Relaxed crystal structures

Ag2IrCl6 (R-3), relaxed in vdW-DF3-opt2:
{"group": "R-3", "cell": {"a": 6.608, "c": 15.799}, "sites": [["Ag", "6c", 0, 0, 0.3178], ["Ir", "3a", 0, 0, 0], ["Cl", "18f", 0.0234, 0.3024, 0.0839]]}

CsAgCl3 (I4/mmm), relaxed in vdW-DF3-opt2:
{"group": "I4/mmm", "cell": {"a": 7.215, "c": 10.366}, "sites": [["Cs", "4d", 0, 0.5, 0.25], ["Ag", "2a", 0, 0, 0], ["Ag", "2b", 0, 0, 0.5], ["Cl", "8h", 0.2424, 0.2424, 0], ["Cl", "4e", 0, 0, 0.2647]]}

Cs2AgCl4 (I4/mmm), relaxed in vdW-DF3-opt2:
{"group": "I4/mmm", "cell": {"a": 5.107, "c": 16.841}, "sites": [["Cs", "4e", 0, 0, 0.3579], ["Ag", "2a", 0, 0, 0], ["Cl", "4c", 0, 0.5, 0], ["Cl", "4e", 0, 0, 0.1543]]}

Cs2Ag2Cl (P4/mmm), relaxed in vdW-DF3-opt2:
{"group": "P4/mmm", "cell": {"a": 3.973, "c": 10.276}, "sites": [["Ag", "2f", 0, 0.5, 0], ["Cs", "2g", 0, 0, 0.3013], ["Cl", "1d", 0.5, 0.5, 0.5]]}

SrAgCl (P4/nmm), relaxed in vdW-DF3-opt2:
{"group": "P4/nmm", "origin": 1, "cell": {"a": 3.972, "c": 9.561}, "sites": [["Ag", "2a", 0, 0, 0], ["Sr", "2c", 0, 0.5, 0.2739], ["Cl", "2c", 0, 0.5, 0.606]]}

K2Ag2Cl (P4/mmm), relaxed in vdW-DF3-opt2:
{"group": "P4/mmm", "cell": {"a": 3.85, "c": 9.249}, "sites": [["Ag", "2f", 0, 0.5, 0], ["K", "2g", 0, 0, 0.3076], ["Cl", "1d", 0.5, 0.5, 0.5]]}

Cs2Ag3Cl (P321), no spin, relaxed in vdW-DF3-opt2:
{"group": "P321", "cell": {"a": 4.84, "c": 10.448}, "sites": [["Ag", "3e", 0.3318, 0, 0], ["Cs", "2d", "1/3", "2/3", 0.3076], ["Cl", "1b", 0, 0, 0.5]]}

K2Ag3Cl (P321), relaxed in vdW-DF3-opt2:
{"group": "P321", "cell": {"a": 4.755, "c": 9.402}, "sites": [["Ag", "3e", 0.3324, 0, 0], ["K", "2d", "1/3", "2/3", 0.3219], ["Cl", "1b", 0, 0, 0.5]]}

Cs4Ag3Cl3 (P321), no spin, relaxed in vdW-DF3-opt2:
{"group": "P321", "cell": {"a": 4.854, "c": 18.451}, "sites": [["Ag", "3e", 0.3372, 0, 0], ["Cs", "2c", 0, 0, 0.1741], ["Cl", "2d", "2/3", "1/3", 0.2822], ["Cs", "2d", "1/3", "2/3", 0.3913], ["Cl", "1b", 0, 0, 0.5]]}

Cs2Ag6Cl (P-3), no spin, relaxed in vdW-DF3-opt2:
{"group": "P-3", "cell": {"a": 4.879, "c": 13.013}, "sites": [["Ag", "6g", 0.3336, 0.0022, 0.0953], ["Cs", "2d", "1/3", "2/3", 0.3472], ["Cl", "1b", 0, 0, 0.5]]}

Cs5Ag2Cl4 (P4/mmm), relaxed in vdW-DF3-opt2:
{"group": "P4/mmm", "cell": {"a": 4.02, "c": 22.546}, "sites": [["Ag", "2f", 0, 0.5, 0], ["Cs", "2g", 0, 0, 0.1373], ["Cl", "2h", 0.5, 0.5, 0.2269], ["Cs", "2g", 0, 0, 0.3179], ["Cl", "2h", 0.5, 0.5, 0.4089], ["Cs", "1b", 0, 0, 0.5]]}

Cs2Ag2Cl (P4/mmm), relaxed in r2SCAN+rVV10:
{"group": "P4/mmm", "cell": {"a": 3.949, "c": 10.326}, "sites": [["Ag", "2f", 0, 0.5, 0], ["Cs", "2g", 0, 0, 0.3001], ["Cl", "1d", 0.5, 0.5, 0.5]]}

Cs2Ag2Cl (I4/mmm), no spin, relaxed in vdW-DF3-opt2:
{"group": "I4/mmm", "cell": {"a": 3.979, "c": 20.334}, "sites": [["Cl", "2a", 0, 0, 0], ["Ag", "4d", 0, 0.5, 0.25], ["Cs", "4e", 0, 0, 0.4]]}

Cs5Ag2Cl4 (I4/mmm), relaxed in vdW-DF3-opt2:
{"group": "I4/mmm", "cell": {"a": 4.03, "c": 44.704}, "sites": [["Ag", "4d", 0, 0.5, 0.25], ["Cs", "2a", 0, 0, 0], ["Cs", "4e", 0, 0, 0.0918], ["Cs", "4e", 0, 0, 0.1825], ["Cl", "4e", 0, 0, 0.454], ["Cl", "4e", 0, 0, 0.3624]]}

Cs5Ag3Cl4 (P-3m1), no spin, relaxed in vdW-DF3-opt2:
{"group": "P-3m1", "cell": {"a": 4.812, "c": 22.574}, "sites": [["Ag", "1a", 0, 0, 0], ["Ag", "2d", "1/3", "2/3", -0.0118], ["Cs", "2d", "1/3", "2/3", 0.1406], ["Cl", "2c", 0, 0, 0.2302], ["Cs", "2d", "2/3", "1/3", 0.3203], ["Cl", "2d", "1/3", "2/3", 0.4101], ["Cs", "1b", 0, 0, 0.5]]}

Cs2Ag3Cl (P-3m1), relaxed in vdW-DF-cx:
{"group": "P-3m1", "cell": {"a": 4.784, "c": 10.384}, "sites": [["Ag", "1a", 0, 0, 0], ["Ag", "2d", "1/3", "2/3", -0.0229], ["Cs", "2d", "1/3", "2/3", 0.3019], ["Cl", "1b", 0, 0, 0.5]]}

Cs4Ag3Cl3 (R-3m), relaxed in vdW-DF-cx:
{"group": "R-3m", "cell": {"a": 4.784, "c": 56.089}, "sites": [["Ag", "3a", 0, 0, 0], ["Ag", "6c", 0, 0, 0.3288], ["Cs", "6c", 0, 0, 0.3898], ["Cs", "6c", 0, 0, 0.2034], ["Cl", "6c", 0, 0, 0.093], ["Cl", "3b", 0, 0, 0.5]]}

Cs5Ag3Cl4 (P-3m1), relaxed in vdW-DF3-opt2:
{"group": "P-3m1", "cell": {"a": 4.812, "c": 22.574}, "sites": [["Ag", "1a", 0, 0, 0], ["Ag", "2d", "1/3", "2/3", -0.0118], ["Cs", "2d", "1/3", "2/3", 0.1407], ["Cl", "2c", 0, 0, 0.2302], ["Cs", "2d", "2/3", "1/3", 0.3203], ["Cl", "2d", "1/3", "2/3", 0.4101], ["Cs", "1b", 0, 0, 0.5]]}
